Relaxed surfaces of Ti4O (R-3)

Miller indices refer to the conventional cell with roughly a = 5.1 Å, c = 28.4 Å. A slab's termination, or an adsorbate's site, needn't be the most stable one. Unless it was free, the lattice is the bulk crystal's, which may come from another functional.

A (0001) slab (3 O and 12 Ti atoms), relaxed in r2SCAN with the first 8 atoms held:
15
Lattice="5.1176 0 0 -2.5588 4.4319 0 0 0 22.9725" pbc="T T F"
Ti 1.717 0.007 6.157
Ti 4.253 1.483 6.157
Ti 1.707 2.941 6.157
O 2.559 1.477 7.305
Ti 3.44 0.034 8.457
Ti 0.868 1.436 8.457
Ti 3.368 2.963 8.457
O 0 0 9.671
Ti 1.684 0.006 10.917
Ti 4.271 1.456 10.917
Ti 1.722 2.97 10.917
Ti 3.383 0.036 13.137
Ti 0.898 1.484 13.137
Ti 3.395 2.912 13.137
O 2.559 1.477 14.114

A (0001) slab with CO added as an adsorbate (1 C, 10 O and 36 Ti atoms), relaxed in r2SCAN with the first 21 atoms held:
47
Lattice="0 8.8639 0 -7.6763 4.4319 0 0 0 22.9725" pbc="T T F"
O -2.559 1.477 6.382
O -5.118 5.909 6.382
O 0 5.909 6.382
Ti -1.725 2.912 7.359
Ti -4.292 4.47 7.359
Ti -6.777 5.914 7.359
Ti -1.659 5.914 7.359
Ti -4.284 7.344 7.359
Ti -6.851 8.902 7.359
Ti -1.734 8.902 7.359
Ti -4.218 10.346 7.359
Ti -6.843 11.775 7.359
Ti -0.834 1.465 9.584
Ti -3.41 2.978 9.584
Ti -5.991 4.422 9.584
Ti -0.874 4.422 9.584
Ti -3.392 5.897 9.584
Ti -5.969 7.41 9.584
Ti -0.852 7.41 9.584
Ti -3.432 8.853 9.584
Ti -5.951 10.328 9.584
O -7.667 4.428 10.812
O -2.575 4.441 10.816
O -5.102 8.847 10.828
Ti -1.746 2.965 11.992
Ti -4.246 4.463 12.047
Ti -6.81 5.884 12.024
Ti -1.716 5.865 12.039
Ti -4.251 10.282 12.045
Ti -6.86 11.818 12.019
Ti -4.263 7.373 12.074
Ti -6.778 8.885 12.058
Ti -1.63 8.934 12.081
O -2.534 1.511 13.205
O -5.11 5.899 13.217
O -0.005 5.912 13.164
Ti -3.477 2.907 14.334
Ti -6.117 4.455 14.277
Ti -5.924 7.389 14.333
Ti -0.877 7.404 14.284
Ti -3.42 8.835 14.302
Ti -0.819 4.541 14.418
Ti -6.023 10.42 14.38
Ti -3.455 5.738 14.486
Ti -0.951 1.646 14.553
C -1.819 3.093 15.557
O -2.529 4.284 15.61

A (0001) slab with CO added as an adsorbate (1 C, 10 O and 36 Ti atoms), relaxed in r2SCAN with the first 21 atoms held:
47
Lattice="0 8.8639 0 -7.6763 4.4319 0 0 0 22.9725" pbc="T T F"
O -2.559 1.477 6.382
O -5.118 5.909 6.382
O 0 5.909 6.382
Ti -1.725 2.912 7.359
Ti -4.292 4.47 7.359
Ti -6.777 5.914 7.359
Ti -1.659 5.914 7.359
Ti -4.284 7.344 7.359
Ti -6.851 8.902 7.359
Ti -1.734 8.902 7.359
Ti -4.218 10.346 7.359
Ti -6.843 11.775 7.359
Ti -0.834 1.465 9.584
Ti -3.41 2.978 9.584
Ti -5.991 4.422 9.584
Ti -0.874 4.422 9.584
Ti -3.392 5.897 9.584
Ti -5.969 7.41 9.584
Ti -0.852 7.41 9.584
Ti -3.432 8.853 9.584
Ti -5.951 10.328 9.584
O -2.554 4.452 10.829
O -5.121 8.873 10.812
O -7.67 13.291 10.816
Ti -4.231 4.465 12.047
Ti -6.817 5.861 12.044
Ti -6.801 8.877 12.03
Ti -1.681 8.87 12.015
Ti -4.241 10.306 12.031
Ti -6.865 11.815 12.043
Ti -1.751 2.973 12.052
Ti -1.687 5.904 12.078
Ti -4.371 7.419 12.083
O -5.142 5.913 13.202
O -2.553 10.317 13.175
O -7.658 10.354 13.215
Ti -0.829 4.438 14.293
Ti -3.407 5.932 14.282
Ti -3.421 8.824 14.308
Ti -5.9 10.215 14.284
Ti -0.905 1.408 14.371
Ti -3.422 2.893 14.365
Ti -5.924 4.391 14.358
Ti -0.671 7.432 14.549
Ti -6.107 7.18 14.563
C -7.595 4.474 15.586
O -6.935 5.689 15.699
